Relaxed surfaces of CdPbAs8 (P-1)

Miller indices refer to the conventional cell with roughly a = 5.6 Å, b = 5.6 Å, c = 8.2 Å, alpha = 90.0°, beta = 98.6°, gamma = 90.0°. A slab's termination, or an adsorbate's site, needn't be the most stable one. Unless it was free, the lattice is the bulk crystal's, which may come from another functional.

A (10-1) slab (48 As, 6 Cd and 6 Pb atoms), relaxed in r2SCAN+rVV10:
60
Lattice="9.5066 0 0 -0.049 11.0983 0 0 0 29.2963" pbc="T T F"
As 6.695 9.721 7.222
As 6.861 4.156 7.321
As 4.977 11.025 8.161
As 5.005 5.404 8.26
Cd 8.617 5.848 8.268
As 7.841 2.425 8.788
As 7.504 8.196 8.866
Pb 3.71 3.19 9.563
Pb 3.529 8.977 9.643
As 0.829 10.342 9.668
As 0.942 4.681 9.799
As 5.943 1.388 9.915
As 5.693 6.998 9.996
As 8.45 3.685 10.829
As 8.483 9.329 10.85
As 1.637 0.982 11.174
As 1.606 6.569 11.197
As 4.442 4.297 12.131
Cd 6.861 0.244 12.179
As 9.121 1.825 12.248
Cd 6.802 5.77 12.165
As 9.057 7.382 12.211
As 4.405 9.921 12.194
As 2.439 5.275 13.161
As 2.39 10.848 13.2
As 5.129 2.5 13.646
As 5.102 8.067 13.63
Pb 0.624 3.206 14.648
As 7.62 4.846 14.614
As 3.118 7.097 14.65
Pb 0.599 8.755 14.648
As 7.587 10.414 14.646
As 3.135 1.567 14.682
As 5.625 3.912 15.65
As 5.603 9.444 15.666
As 8.315 1.137 16.135
As 8.315 6.663 16.097
As 1.633 4.587 17.049
Cd 3.953 0.642 17.131
Cd 3.893 6.169 17.117
As 6.3 7.59 17.102
As 1.648 10.129 17.085
As 6.313 2.116 17.165
As 9.117 5.43 18.123
As 9.099 10.942 18.1
As 2.222 8.182 18.446
As 2.304 2.728 18.468
As 5.012 10.512 19.3
As 4.811 5.025 19.381
As 0.306 1.731 19.497
As 0.369 7.169 19.629
Pb 7.044 3.223 19.733
Pb 7.176 8.534 19.653
As 3.201 9.315 20.43
As 2.914 3.988 20.508
Cd 2.137 0.564 21.028
As 5.749 1.009 21.036
As 5.728 6.486 21.136
As 3.893 2.256 21.976
As 4.01 7.789 22.075
